Relaxed structures: amorphous SiO2/HfO2 with an oxide layer of 75% Sc and 25% Ca

Each slab has the added oxide between SiO2 below and HfO2 above. Learned potentials melted, quenched and relaxed it. DFT then relaxed only its middle, for up to 12 steps.

A slab (Ca2Hf24O107Sc6Si24), relaxed in r2SCAN:
163
Lattice="10.5 0 0 0 10.5 0 0 0 29" pbc="T T F"
O 4.412 6.795 5.425
O 7.144 5.593 5.526
O 6.762 8.245 5.564
O 9.366 8.758 5.573
O 7.743 0.365 5.758
O 1.712 7.989 5.755
Si 6.051 6.814 5.939
O 9.973 4.476 6.007
O 1.966 5.513 5.96
Si 2.872 6.86 6.145
Si 7.913 9.271 6.153
O 7.751 3.126 6.303
Si 8.308 4.665 6.329
O 5.55 1.588 6.434
Si 0.274 8.526 6.392
Si 7.18 1.645 6.633
Si 0.908 4.649 6.866
O 0.64 10.018 6.884
O 3.124 0.401 6.985
O 1.903 3.441 7.389
Si 4.538 0.977 7.552
O 5.881 6.712 7.551
O 10.245 7.582 7.592
O 8.402 5.485 7.726
O 3.268 7.054 7.723
O 7.734 9.245 7.802
Si 1.796 0.036 7.855
O 4.245 4.676 7.927
O 7.498 1.3 8.211
O 0.429 5.288 8.299
Si 4.544 6.226 8.309
Si 3.195 3.532 8.401
Si 9.655 6.299 8.377
O 5.365 10.351 8.402
O 4.045 2.17 8.51
O 1.057 1.199 8.749
Si 6.973 10.341 8.76
O 2.264 9.379 8.9
O 4.863 6.698 9.828
O 9.121 6.664 9.831
O 2.638 3.877 9.876
O 7.272 10.288 10.313
Si 0.741 1.004 10.351
Si 1.863 8.809 10.351
O 1.089 7.414 10.594
O 9.931 1.729 10.866
O 0.806 9.938 10.865
O 3.313 8.534 11.034
O 2.041 1.559 11.209
Si 4.153 7.135 11.218
Si 2.394 4.521 11.315
Si 8.448 6.696 11.291
O 7.5 8 11.36
O 3.227 5.844 11.487
O 0.872 5.019 11.626
O 7.746 5.272 11.599
Si 7.359 9.567 11.789
Si 0.732 6.622 11.989
O 5.546 3.776 12.07
Ca 5.001 1.714 12.345
O 9.676 6.912 12.36
O 2.82 3.505 12.543
O 5.982 10.088 12.505
O 8.569 10.288 12.626
Sc 9.178 1.744 12.684
Si 1.977 2.139 12.708
Si 6.862 4.395 12.677
O 4.831 7.273 12.656
O 1.65 7.084 13.24
O 7.677 3.028 13.269
O 0.555 2.344 13.388
O 2.86 1.119 13.646
O 6.685 5.45 13.925
O 7.301 8.253 13.924
Hf 3.42 7.213 14.216
O 3.493 9.199 14.228
Sc 5.762 9.526 14.435
O 5.333 1.236 14.609
Si 6.762 6.892 14.647
Si 2.559 10.401 14.736
O 9.171 1.42 14.831
Ca 9.119 9.355 14.768
O 0.961 10.324 14.924
Sc 7.212 1.878 15.172
O 5.296 7.434 15.168
Sc 0.49 1.791 15.399
O 7.228 10.326 15.74
O 2.287 2.872 15.902
O 7.795 6.774 15.878
O 2.651 6.838 16.001
Sc 4.306 2.081 16.136
O 3.127 0.25 16.23
O 6.164 3.192 16.253
O 0.518 1.558 17.546
O 8.791 8.764 17.499
O 5.579 1.097 17.578
O 8.203 1.796 17.61
O 0.634 5.191 17.631
O 8.497 5.047 17.732
Sc 1.795 3.455 17.769
O 6.013 5.409 17.806
Hf 2.018 6.672 17.834
Hf 7.499 6.94 17.794
O 6.165 8.616 17.761
O 1.186 8.71 17.819
Hf 7.377 10.341 17.799
Hf 1.992 0.089 18.043
Hf 7.168 3.599 17.98
O 3.125 1.99 18.32
O 3.135 4.852 18.273
O 3.645 7.185 18.976
Hf 9.744 1.736 19.239
Hf 9.891 5.134 19.244
Hf 10.041 8.68 19.161
O 3.573 10.139 19.188
Hf 4.73 1.427 19.301
Hf 4.741 5.386 19.263
O 8.857 6.981 19.34
Hf 4.953 8.642 19.323
O 8.813 10.423 19.36
O 5.706 3.373 19.532
O 0.722 3.369 19.649
O 8.629 3.4 19.587
O 0.819 0.015 19.713
O 0.837 6.868 19.695
O 6.098 6.952 19.808
O 6.134 10.4 19.756
O 4.888 1.665 21.395
O 10.141 1.663 21.371
O 4.887 5.164 21.394
O 10.14 5.162 21.371
O 4.886 8.663 21.395
O 10.14 8.662 21.371
O 2.169 1.657 21.58
O 7.414 1.666 21.579
O 2.168 5.158 21.578
O 7.414 5.163 21.579
O 2.169 8.659 21.581
O 7.412 8.664 21.581
Hf 1.055 3.408 21.856
Hf 6.299 3.413 21.877
Hf 1.054 6.909 21.856
Hf 6.299 6.912 21.877
Hf 1.055 10.408 21.859
Hf 6.299 10.415 21.876
Hf 3.635 1.657 22.978
Hf 8.892 1.663 22.959
Hf 3.634 5.158 22.976
Hf 8.892 5.162 22.959
Hf 3.635 8.658 22.978
Hf 8.89 8.662 22.959
O 10.185 3.409 23.327
O 10.184 6.913 23.326
O 10.182 10.412 23.327
O 2.487 3.408 23.394
O 4.93 3.411 23.352
O 7.745 3.415 23.395
O 2.487 6.907 23.395
O 4.93 6.909 23.351
O 7.745 6.912 23.393
O 2.486 10.407 23.399
O 4.93 10.412 23.351
O 7.743 10.416 23.394

A slab (Ca2Hf24O107Sc6Si24), relaxed in r2SCAN:
163
Lattice="10.5 0 0 0 10.5 0 0 0 29" pbc="T T F"
O 4.008 6.889 5.439
O 0.987 2.714 5.577
O 1.86 5.415 5.565
O 1.375 8.033 5.623
O 0.278 0.039 5.769
O 5.607 4.732 5.809
O 6.736 7.254 5.824
Si 2.464 6.873 6.036
O 9.162 8.438 5.977
Si 5.41 6.345 6.133
O 5.872 1.86 6.16
Si 0.933 4.253 6.198
O 9.908 4.815 6.304
Si 0.179 8.973 6.276
Si 1.073 1.298 6.428
O 6.916 9.828 6.422
O 2.594 0.757 6.65
Si 6.163 3.413 6.626
O 7.766 3.491 6.645
Si 7.649 8.38 6.614
Si 6.219 0.589 7.157
Si 8.824 4.387 7.444
O 1.383 4.031 7.728
O 5.21 6.527 7.732
O 2.664 7.051 7.656
O 4.829 0.07 7.853
O 0.377 8.959 7.874
O 0.527 1.597 7.958
Si 3.307 0.58 8.105
O 5.564 3.476 8.127
O 8.032 5.595 8.124
O 7.77 8.082 8.225
O 7.292 1.156 8.269
Si 3.836 6.4 8.583
O 3.392 2.081 8.727
Si 0.557 3.048 8.707
O 9.531 3.603 8.685
O 3.46 4.846 8.705
Si 4.21 3.451 8.991
O 2.446 10.055 9.067
Si 7.869 6.796 9.187
Si 0.668 9.754 9.255
O 9.711 0.014 9.385
Si 8.204 0.665 9.551
O 4.018 7.098 10.04
O 6.576 6.528 10.124
O 9.126 6.978 10.179
O 0.712 2.69 10.287
O 7.268 10.115 10.305
O 8.537 1.986 10.425
O 4.671 3.384 10.538
O 0.889 9.187 10.742
Si 5.312 6.822 11.084
Si 9.866 2.42 11.262
Ca 3.131 9.035 11.42
Si 9.307 7.168 11.793
Si 5.352 3.942 11.887
O 6.964 3.904 11.864
O 9.556 3.853 11.944
O 5.449 8.201 11.884
O 4.958 5.531 11.995
Sc 6.956 9.532 12.062
O 0.31 6.935 12.248
O 8.816 8.665 12.278
O 10.057 1.281 12.388
O 8.31 6.102 12.538
Sc 0.16 9.908 12.528
Si 8.246 4.485 12.655
O 5.978 0.512 12.838
O 2.182 10.464 12.978
O 4.874 3.006 13.111
O 2.961 7.787 13.233
Si 5.447 1.648 13.848
O 1.83 2.334 13.932
Hf 1.345 7.045 13.992
O 8.252 4.102 14.225
O 1.002 4.997 14.23
O 0.28 8.833 14.204
Si 2.494 0.893 14.257
O 4.117 0.939 14.541
O 8.704 0.022 14.914
O 6.586 1.996 14.919
Si 1.285 3.537 14.858
Ca 3.897 8.772 15.026
Sc 8.567 1.976 15.054
O 10.303 3.171 15.481
O 7.66 7.365 15.452
Hf 9.204 8.717 15.523
Sc 9.46 5.129 15.554
O 2.036 0.171 15.672
O 10.337 6.92 15.703
O 2.439 7.329 15.791
O 2.352 3.656 16.069
O 8.322 1.941 17.149
O 8.141 5.231 17.13
O 5.314 8.647 17.14
Hf 6.866 7.107 17.241
O 0.03 8.997 17.229
Hf 1.287 7.094 17.342
O 7.986 9.029 17.339
O 0.18 5.213 17.428
O 5.609 5.407 17.401
O 5.729 1.922 17.499
Sc 7.022 0.327 17.648
Hf 1.507 10.479 17.618
O 0.71 1.865 17.726
Sc 6.881 3.63 17.688
Hf 1.596 3.775 17.866
O 2.573 5.734 18.206
O 2.45 8.606 18.213
O 3.257 0.419 18.451
Hf 9.514 1.921 18.919
O 3.216 3.403 18.921
Hf 4.358 5.291 18.944
O 8.11 7.093 18.924
Hf 4.311 8.966 18.852
Hf 4.499 1.866 19.001
Hf 9.313 5.376 18.953
Hf 9.315 8.899 18.973
O 8.29 3.597 19.143
O 8.317 0.254 19.16
O 0.155 7.167 19.324
O 5.61 0.037 19.39
O 5.642 3.675 19.446
O 5.186 7.157 19.4
O 0.318 10.491 19.402
O 0.266 3.68 19.489
O 4.346 1.869 21.087
O 9.596 1.872 21.075
O 4.346 5.368 21.087
O 9.6 5.374 21.072
O 4.342 8.876 21.087
O 9.596 8.883 21.072
O 1.627 1.873 21.278
O 6.874 1.87 21.28
O 1.628 5.37 21.274
O 6.874 5.373 21.273
O 1.625 8.875 21.28
O 6.871 8.873 21.274
Hf 0.511 0.125 21.56
Hf 5.757 0.122 21.57
Hf 0.513 3.621 21.557
Hf 5.76 3.621 21.567
Hf 0.515 7.122 21.556
Hf 5.759 7.122 21.567
Hf 3.097 1.87 22.672
Hf 8.351 1.871 22.663
Hf 3.096 5.368 22.671
Hf 8.35 5.373 22.657
Hf 3.095 8.872 22.673
Hf 8.349 8.873 22.659
O 4.393 0.121 23.048
O 9.645 0.125 23.035
O 4.394 3.618 23.043
O 9.644 3.624 23.028
O 4.394 7.12 23.043
O 9.647 7.125 23.025
O 1.95 0.123 23.094
O 7.203 0.12 23.092
O 1.949 3.622 23.094
O 7.204 3.626 23.088
O 1.952 7.119 23.088
O 7.205 7.124 23.087

A slab (Ca2Hf24O107Sc6Si24), relaxed in r2SCAN:
163
Lattice="10.5 0 0 0 10.5 0 0 0 28" pbc="T T F"
O 7.545 0.778 5.093
O 10.329 0.141 5.209
O 1.851 8.677 5.321
O 4.796 1.503 5.437
O 2.401 5.958 5.539
O 2.276 0.732 5.587
O 6.737 3.185 5.605
Si 8.825 0.057 5.821
Si 6.364 1.635 5.85
O 4.416 7.71 5.822
O 8.548 8.969 5.816
Si 1.202 10.078 5.914
O 6.147 5.694 6.017
Si 2.773 7.508 5.974
O 2.776 3.269 6.097
Si 3.366 1.736 6.204
Si 2.027 4.667 6.506
O 0.393 4.509 6.553
Si 6.69 4.343 6.717
O 9.346 6.672 6.757
Si 5.548 6.995 6.778
Si 8.456 7.984 7.082
O 8.212 4.478 7.26
O 6.854 7.806 7.29
O 8.913 0.657 7.353
O 6.475 1.238 7.432
Si 9.656 5.201 7.368
O 0.888 9.844 7.505
O 2.497 7.604 7.574
O 3.584 1.217 7.719
O 5.593 3.934 7.859
O 2.55 5.073 7.995
O 4.798 6.534 8.139
Si 7.773 1.135 8.415
O 9.142 8.653 8.386
Si 3.217 6.475 8.485
Si 0.05 9.358 8.807
O 10.115 5.268 8.916
O 7.806 2.616 9.093
Si 3.25 1.054 9.295
Si 6.65 3.798 9.276
O 7.402 0.126 9.581
O 2.046 1.967 9.711
O 7.526 5.125 9.672
O 3.018 9.963 9.714
O 0.933 8.482 9.831
O 9.917 10.495 9.833
O 4.639 1.308 10.128
O 3.181 6.593 10.094
Si 9.08 5.256 10.22
O 5.837 3.51 10.648
Si 8.507 10.252 10.684
Si 1.999 9.305 10.768
Ca 0.389 1.995 10.995
O 9.159 6.693 11.009
O 9.445 4.049 11.23
Si 5.219 2.165 11.323
O 7.811 9.029 11.418
Si 3.666 7.013 11.594
O 5.149 7.688 11.689
O 1.296 10.379 11.744
O 8.829 0.905 11.817
O 2.614 8.274 11.905
O 6.314 1.255 12.161
O 4.21 2.624 12.49
Si 9.441 7.115 12.554
O 3.594 5.818 12.663
Hf 6.416 8.637 12.818
Si 7.713 1.141 12.994
O 0.711 2.878 13.13
O 10.199 8.466 13.056
O 10.287 5.939 13.217
Sc 9.693 4.104 13.264
O 8.006 7.429 13.42
Sc 1.318 9.657 13.584
O 8.182 2.523 13.709
Sc 4.362 4.306 13.664
O 4.754 9.903 13.798
O 7.565 10.239 13.854
O 2.269 0.923 13.982
Sc 4.247 1.364 14.321
Si 1.641 2.389 14.338
O 2.895 3.385 14.631
O 5.573 7.785 14.72
O 10.215 10.359 14.725
O 5.644 2.58 14.786
O 5.931 5.094 14.78
Hf 8.996 8.785 14.897
O 2.828 8.39 14.954
Si 4.41 8.899 15.046
O 9.077 4.628 15.19
Hf 7.294 3.506 15.371
O 0.813 2.174 15.714
O 0.077 7.655 15.931
O 7.941 7.298 16.12
Hf 6.132 6.412 16.249
Hf 1.964 6.986 16.265
Sc 9.612 0.966 16.382
O 3.55 1.3 16.364
O 8.021 2.117 16.545
O 4.739 9.518 16.498
O 8.351 9.796 16.591
O 4.008 6.371 16.731
O 0.881 5.335 16.812
Hf 9.274 5.878 16.814
O 7.358 4.894 17.023
O 0.713 10.221 17.138
Hf 1.822 1.362 17.38
Hf 4.671 0.519 17.888
O 0 2.348 18.032
O 2.207 7.854 18.021
O 6.018 7.731 18.067
O 5.5 2.351 18.181
Hf 7.711 8.957 18.307
O 2.535 2.925 18.396
O 9.345 7.62 18.364
Sc 4.296 3.837 18.52
Hf 0.874 4.101 18.456
Hf 0.377 8.856 18.491
Ca 7.85 2.942 18.552
Hf 4.204 7.022 18.66
O 2.872 0.191 18.802
O 9.547 4.958 18.753
O 5.482 5.408 18.892
O 6.278 10.328 18.906
O 2.695 5.396 18.997
O 9.404 10.201 18.992
O 0.781 3.878 20.566
O 4.282 3.878 20.563
O 7.784 3.88 20.562
O 0.774 9.13 20.559
O 4.283 9.128 20.559
O 7.793 9.13 20.559
O 0.781 1.157 20.753
O 4.282 1.153 20.754
O 7.784 1.156 20.75
O 0.78 6.404 20.755
O 4.281 6.403 20.756
O 7.782 6.406 20.751
Hf 2.529 0.043 21.042
Hf 6.035 0.041 21.04
Hf 9.532 0.038 21.044
Hf 2.529 5.289 21.049
Hf 6.032 5.29 21.046
Hf 9.53 5.287 21.046
Hf 0.781 2.623 22.148
Hf 4.283 2.625 22.145
Hf 7.784 2.623 22.144
Hf 0.779 7.877 22.143
Hf 4.282 7.876 22.142
Hf 7.784 7.876 22.142
O 2.532 3.918 22.521
O 6.034 3.918 22.516
O 9.528 3.916 22.52
O 2.528 9.169 22.51
O 6.034 9.168 22.51
O 9.533 9.167 22.521
O 2.531 1.477 22.569
O 6.033 1.476 22.568
O 9.532 1.472 22.571
O 2.53 6.729 22.571
O 6.032 6.728 22.569
O 9.529 6.724 22.571

A slab (Ca2Hf24O107Sc6Si24), relaxed in r2SCAN:
163
Lattice="10.5 0 0 0 10.5 0 0 0 29" pbc="T T F"
O 6.318 6.711 5.445
O 3.939 5.173 5.468
O 8.316 8.392 5.624
O 1.421 1.264 5.699
O 9.181 1.003 5.765
O 1.202 4.577 5.764
O 3.978 0.631 5.9
O 5.67 9.144 5.932
O 0.269 9.429 5.9
O 8.992 4.563 5.962
O 10.44 6.802 5.971
O 6.534 1.057 6.124
Si 5.37 5.598 6.137
Si 6.825 8.054 6.207
Si 0.126 0.5 6.283
O 6.305 4.277 6.293
Si 9.786 8.22 6.33
Si 2.709 4.539 6.356
Si 10.389 5.257 6.444
Si 5.329 0.082 6.574
Si 2.78 1.459 6.568
O 3.137 3.019 6.653
Si 7.97 1.132 6.847
Si 7.769 4.099 6.952
O 8.038 2.604 7.482
O 4.993 6.322 7.538
O 2.613 5.385 7.74
O 7.034 8.044 7.835
O 0.086 0.824 7.895
O 9.595 8.329 7.946
O 8.042 10.459 7.959
O 2.591 0.856 8.069
O 10.423 5.112 8.079
O 5.168 0.045 8.197
O 7.86 4.992 8.301
Si 8.206 8.943 8.524
Si 3.793 6.082 8.581
Si 1.27 0.757 8.996
Si 9.235 4.966 9.171
O 3.365 7.496 9.277
Si 4.729 0.251 9.734
O 4.302 5.099 9.752
O 1.516 2.074 9.931
O 0.829 10.011 9.941
O 4.223 1.79 9.984
O 9.406 3.71 10.124
O 9.34 6.289 10.103
O 8.116 8.687 10.136
O 3.62 9.716 10.225
O 6.009 0.104 10.762
Si 2.894 2.262 10.78
Si 3.415 8.029 10.872
Si 8.95 7.515 10.995
O 3.186 3.728 11.438
Si 4.145 5.182 11.452
Si 0.808 9.45 11.459
O 7.996 2.037 11.571
Si 8.979 3.274 11.623
O 5.85 5.284 11.63
O 3.196 6.49 11.551
O 10.135 8.331 11.662
Sc 6.494 8.881 11.717
O 2.168 8.703 11.844
O 4.723 8.319 11.897
O 7.772 7.104 12.07
O 2.713 1.434 12.15
O 10.366 2.817 12.359
O 8.315 4.565 12.391
O 0.542 0.124 12.523
Sc 6.508 1.267 12.514
Si 7.085 5.607 12.607
Si 0.33 1.552 13.248
Ca 3.702 10.116 13.153
O 4.075 4.838 13.299
O 6.503 9.906 13.344
O 4.818 1.714 13.531
Sc 3.284 2.994 13.478
O 6.654 5.865 14.131
O 9.657 1.111 14.279
O 1.474 2.171 14.273
O 7.125 2.17 14.324
Sc 4.931 5.325 15.016
Si 8.43 1.697 15.162
O 4.155 3.301 15.535
Ca 6.085 8.793 15.463
O 4.434 0.009 15.592
Hf 5.455 1.748 15.558
O 4.325 7.083 15.596
O 9.124 3.081 15.752
O 7.888 0.377 15.954
Sc 0.702 2.658 16.091
O 1.656 4.22 16.919
O 6.867 2.441 17.081
O 2.114 1.598 17.214
O 7.476 8.46 17.312
O 2.337 8.722 17.302
O 4.471 5.152 17.438
O 7.327 5.286 17.414
O 9.975 1.602 17.497
O 9.822 5.21 17.5
Hf 3.656 7.138 17.506
O 10.02 8.508 17.465
O 4.886 8.787 17.514
O 4.61 1.665 17.557
Sc 8.827 10.205 17.635
Hf 3.388 3.366 17.693
Hf 8.531 3.581 17.727
Hf 3.497 10.386 17.679
Hf 8.677 6.893 17.929
O 1.992 6.652 18.679
O 7.26 0.063 18.895
Hf 0.812 5.002 18.88
Hf 0.917 8.576 18.882
Hf 0.835 1.534 19.012
Hf 6.117 1.772 18.97
Hf 6.002 5.195 18.971
Hf 6.224 8.746 19.009
O 2.045 10.38 19.148
O 2.037 3.335 19.244
O 7.256 3.471 19.334
O 4.75 6.962 19.322
O 9.945 3.386 19.362
O 4.716 3.455 19.38
O 7.285 6.934 19.371
O 10.036 10.328 19.407
O 4.746 10.425 19.412
O 10.05 6.889 19.457
O 0.642 1.648 21.073
O 5.892 1.649 21.075
O 0.642 5.158 21.071
O 5.892 5.154 21.075
O 0.644 8.656 21.072
O 5.893 8.655 21.075
O 3.365 1.659 21.269
O 8.614 1.659 21.269
O 3.365 5.158 21.27
O 8.613 5.158 21.267
O 3.365 8.657 21.268
O 8.616 8.657 21.268
Hf 4.479 3.408 21.561
Hf 9.728 3.41 21.558
Hf 4.48 6.909 21.558
Hf 9.73 6.908 21.556
Hf 4.481 10.408 21.558
Hf 9.73 10.408 21.556
Hf 1.894 1.655 22.657
Hf 7.145 1.655 22.659
Hf 1.893 5.157 22.657
Hf 7.145 5.157 22.659
Hf 1.894 8.656 22.657
Hf 7.146 8.656 22.659
O 0.602 3.409 23.027
O 5.852 3.407 23.033
O 0.601 6.909 23.029
O 5.852 6.911 23.031
O 0.601 10.408 23.029
O 5.852 10.408 23.031
O 3.042 3.407 23.085
O 8.293 3.409 23.085
O 3.042 6.907 23.083
O 8.293 6.906 23.083
O 3.042 10.407 23.082
O 8.293 10.407 23.081

A slab (Ca2Hf24O107Sc6Si24), relaxed in r2SCAN:
163
Lattice="10.5 0 0 0 10.5 0 0 0 29" pbc="T T F"
O 1.486 5.811 5.336
O 1.448 0.438 5.629
O 2.027 2.975 5.591
O 0.643 8.482 5.692
O 9.312 0.175 6.01
O 3.98 1.221 6.007
Si 1.259 4.335 6.049
O 10.128 4.132 6.088
O 6.756 0.891 6.172
Si 1.515 7.2 6.245
Si 2.407 1.551 6.325
O 5.111 9.277 6.253
Si 0.287 9.986 6.251
O 3.102 7.544 6.458
Si 5.26 0.381 6.578
Si 8.188 0.898 6.984
Si 4.492 8.036 7.136
O 8.543 2.497 7.311
Si 9.067 4.085 7.344
O 7.865 5.227 7.265
O 5.612 6.841 7.332
O 1.867 4.511 7.552
O 0.76 6.857 7.651
O 0.387 9.993 7.875
O 2.063 1.444 7.956
Si 6.961 6.324 8.131
O 5.217 0.581 8.178
O 8.077 10.421 8.33
Si 0.943 5.465 8.472
O 10.018 4.666 8.595
O 7.754 7.709 8.563
O 4.125 8.691 8.593
Si 0.948 0.635 8.876
Si 7.776 9.152 9.293
Si 4.861 9.972 9.286
O 0.181 1.937 9.533
O 6.37 5.602 9.5
O 1.445 5.765 9.945
O 6.276 9.353 9.916
O 1.482 10.301 10.128
O 4.144 0.192 10.494
O 8.849 9.038 10.484
O 4.71 3.818 10.781
Si 5.514 5.205 10.838
Si 0.742 2.594 10.942
O 2.344 2.831 10.908
O 2.578 8.171 11.097
O 4.433 6.398 11.192
Si 0.614 5.681 11.345
O 0.107 4.111 11.416
O 9.867 6.717 11.443
Si 1.739 9.507 11.508
Si 9.464 8.281 11.818
Si 3.616 3.215 11.861
Si 4.196 0.322 12.129
O 0.243 1.681 12.132
O 6.569 5.164 12.095
Si 3.126 6.993 12.072
O 0.334 9.065 12.177
O 1.776 6.099 12.4
Ca 6.022 7.978 12.38
O 4.257 1.887 12.547
O 2.694 10.316 12.534
O 7.631 2.63 12.601
O 5.513 10.149 12.709
O 8.33 8.428 12.951
O 3.323 4.199 13.078
Si 7.174 4.053 13.18
Sc 9.787 2.942 13.308
Ca 7.584 0.412 13.419
O 3.787 7.561 13.394
O 8.591 4.639 13.752
O 6.152 3.94 14.46
O 6.096 7.933 14.496
O 9.27 1.583 14.57
O 0.491 4.122 14.553
Sc 2.51 4.584 14.821
O 9.843 6.958 15.187
O 0.595 9.308 15.224
Sc 7.871 7.885 15.28
O 3.832 9.896 15.34
Hf 4.351 7.956 15.417
O 1.976 6.766 15.495
O 7.895 9.914 15.514
Hf 9.48 5.001 15.613
O 4.587 5.808 15.56
Sc 4.208 1.196 15.733
O 2.846 2.765 15.675
Si 5.991 5.023 15.718
Si 0.683 7.776 15.655
Sc 9.794 0.286 15.826
O 7.394 5.864 15.752
O 5.766 8.408 17.04
O 5.904 1.104 17.122
O 5.847 4.075 17.059
O 0.442 4.98 17.127
O 0.73 0.978 17.244
O 8.645 3.977 17.17
O 0.677 7.92 17.323
O 8.525 8.234 17.327
O 3.274 7.958 17.435
O 3.273 0.977 17.498
O 8.547 1.014 17.485
O 3.038 4.551 17.575
Hf 7.217 9.768 17.615
Hf 2.066 2.684 17.662
Hf 7.221 2.665 17.806
Sc 2.001 9.746 17.803
Hf 1.98 6.291 17.853
Hf 4.662 4.591 18.927
Hf 9.767 4.618 18.922
O 5.701 6.234 18.881
Hf 4.747 7.983 18.894
Hf 9.719 7.967 18.948
Hf 4.652 0.976 19.026
Hf 9.95 1.015 18.987
O 0.491 2.867 18.955
O 0.489 9.74 19.112
O 5.779 2.762 19.215
O 5.827 9.811 19.162
O 0.57 6.287 19.27
O 3.225 2.679 19.363
O 8.471 2.785 19.428
O 8.572 6.236 19.385
O 3.272 6.291 19.441
O 3.275 9.777 19.4
O 8.471 9.769 19.389
O 4.406 1.014 21.069
O 9.653 1.023 21.057
O 4.41 4.516 21.066
O 9.655 4.52 21.06
O 4.41 8.008 21.072
O 9.657 8.017 21.061
O 1.879 1.009 21.253
O 7.126 1.024 21.261
O 1.88 4.508 21.255
O 7.128 4.525 21.265
O 1.884 8.007 21.26
O 7.128 8.02 21.264
Hf 2.996 2.76 21.546
Hf 8.241 2.773 21.545
Hf 2.998 6.256 21.55
Hf 8.243 6.272 21.55
Hf 8.241 9.772 21.544
Hf 2.996 9.759 21.551
Hf 0.406 1.011 22.641
Hf 0.407 4.509 22.644
Hf 0.408 8.009 22.645
Hf 5.657 1.018 22.654
Hf 5.657 4.519 22.656
Hf 5.659 8.016 22.659
O 4.363 2.768 23.023
O 9.614 2.768 23.017
O 4.36 6.26 23.032
O 9.611 6.267 23.023
O 4.36 9.765 23.03
O 9.61 9.772 23.015
O 1.555 2.757 23.067
O 6.806 2.77 23.076
O 1.552 6.256 23.069
O 6.805 6.272 23.082
O 1.551 9.758 23.068
O 6.803 9.77 23.073

A slab (Ca2Hf24O107Sc6Si24), relaxed in r2SCAN:
163
Lattice="10.5 0 0 0 10.5 0 0 0 29" pbc="T T F"
O 3.78 10.468 5.401
O 1.109 0.936 5.48
O 9.047 0.356 5.69
O 6.567 9.819 5.66
O 8.426 7.992 5.818
Si 2.573 0.771 6.161
Si 8.095 9.594 6.192
Si 10.237 1.318 6.315
O 10.096 2.97 6.325
O 6.473 6.124 6.317
Si 5.128 10.182 6.325
O 3.135 2.263 6.499
O 8.878 5.301 6.564
Si 7.968 6.648 6.674
O 5.051 3.951 6.844
O 5.435 1.147 7.007
O 4.681 8.892 7.21
Si 4.541 2.48 7.295
Si 9.962 4.317 7.287
Si 5.628 5.337 7.468
O 0.673 5.413 7.567
O 2.347 10.496 7.596
O 8.275 9.634 7.805
O 10.433 0.871 7.869
O 2.32 7.533 7.985
O 4.578 6.407 8.075
O 7.896 7.128 8.243
Si 3.906 7.888 8.224
O 10.276 7.886 8.448
Si 0.96 6.769 8.46
Si 1.273 0.52 8.7
O 9.624 3.639 8.734
O 6.603 4.826 8.666
Si 8.754 8.41 8.757
O 4.354 2.448 8.902
O 1.815 1.958 9.269
O 4.254 8.438 9.723
Si 3.056 2.755 9.873
O 2.857 4.336 9.939
O 1.078 10.041 9.942
O 1.235 6.328 10.024
Si 9.075 3.794 10.244
Si 6.698 5.257 10.233
O 8.421 8.677 10.269
O 6.126 6.729 10.437
O 8.281 5.207 10.521
O 8.112 2.592 10.652
Ca 6.117 1.698 10.916
Si 2.374 5.562 10.892
Si 4.819 7.504 10.947
O 10.325 3.919 11.244
O 5.875 4.248 11.227
O 3.609 6.501 11.292
O 3.462 2.226 11.351
O 10.317 1.321 11.514
Si 0.654 10.489 11.481
Si 8.627 9.171 11.791
O 7.813 0.07 11.923
O 4.671 0.154 12.046
O 10.243 9.28 12.052
O 5.38 8.261 12.246
O 2.027 0.181 12.319
O 1.853 4.97 12.327
Si 3.365 1.027 12.485
Sc 8.693 1.723 12.555
Si 0.295 4.515 12.657
Si 5.91 4.066 12.923
O 8.121 8.177 12.937
O 6.616 2.594 13.024
O 9.95 5.692 13.247
Si 5.053 9.519 13.203
O 4.411 4.284 13.479
O 0.526 3.282 13.692
O 6.67 5.298 13.658
O 3.64 1.658 13.931
Sc 8.272 6.419 13.87
O 3.671 9.126 13.955
Sc 2.618 3.463 14.109
O 6.099 10.185 14.213
O 9.334 0.935 14.341
Ca 8.149 9.491 14.841
Sc 5.364 1.393 15.486
Hf 10.231 2.255 15.473
O 8.851 3.616 15.504
Sc 4.822 5.375 15.486
O 2.939 4.662 15.558
O 8.143 7.349 15.564
Si 3.477 8.962 15.577
O 5.704 3.488 15.734
O 1.736 2.45 15.867
O 3.879 7.402 15.905
O 2.051 9.379 16.245
O 4.341 10.248 16.19
O 7.021 1.443 16.718
Hf 7.369 3.794 16.812
O 6.455 5.654 16.943
O 9.651 1.478 17.327
Hf 2.774 3.562 17.338
O 4.227 1.916 17.37
Hf 7.88 7.153 17.547
O 6.712 9.009 17.472
O 9.215 8.961 17.486
O 4.07 5.239 17.568
O 8.87 5.333 17.648
Hf 2.863 0.194 17.739
Sc 2.901 6.96 17.828
Hf 7.955 0.103 17.916
O 1.374 4.728 18.032
O 3.678 8.794 18.165
O 1.906 2.057 18.441
O 1.068 7.188 18.627
O 6.571 3.534 18.73
O 1.205 10.274 18.879
Hf 10.308 5.367 19.009
Hf 0.118 1.688 19.106
Hf 5.293 1.949 19.124
Hf 5.385 5.336 19.067
O 6.475 7.083 19.122
Hf 10.467 8.753 19.061
Hf 5.397 8.881 19.091
O 6.528 0.263 19.293
O 4.016 0.267 19.53
O 9.657 3.482 19.541
O 9.158 7.126 19.531
O 9.228 0.113 19.577
O 4.077 3.578 19.576
O 3.992 6.852 19.596
O 5.211 1.817 21.213
O 10.458 1.816 21.207
O 5.21 5.318 21.214
O 10.461 5.312 21.205
O 5.213 8.813 21.212
O 10.46 8.813 21.207
O 2.685 1.819 21.409
O 7.931 1.817 21.401
O 2.683 5.32 21.408
O 7.933 5.32 21.4
O 2.683 8.821 21.409
O 7.935 8.817 21.401
Hf 3.799 0.069 21.7
Hf 9.048 0.069 21.689
Hf 3.799 3.571 21.698
Hf 9.047 3.568 21.687
Hf 3.797 7.071 21.699
Hf 9.049 7.068 21.688
Hf 1.212 1.818 22.793
Hf 6.465 1.816 22.795
Hf 1.211 5.316 22.794
Hf 6.466 5.318 22.795
Hf 1.21 8.817 22.795
Hf 6.467 8.815 22.795
O 2.359 0.069 23.224
O 5.173 0.067 23.17
O 7.614 0.067 23.216
O 10.419 0.068 23.162
O 2.36 3.568 23.221
O 5.171 3.571 23.17
O 7.612 3.568 23.213
O 10.418 3.569 23.161
O 2.357 7.068 23.222
O 5.171 7.073 23.169
O 7.614 7.066 23.218
O 10.418 7.068 23.162
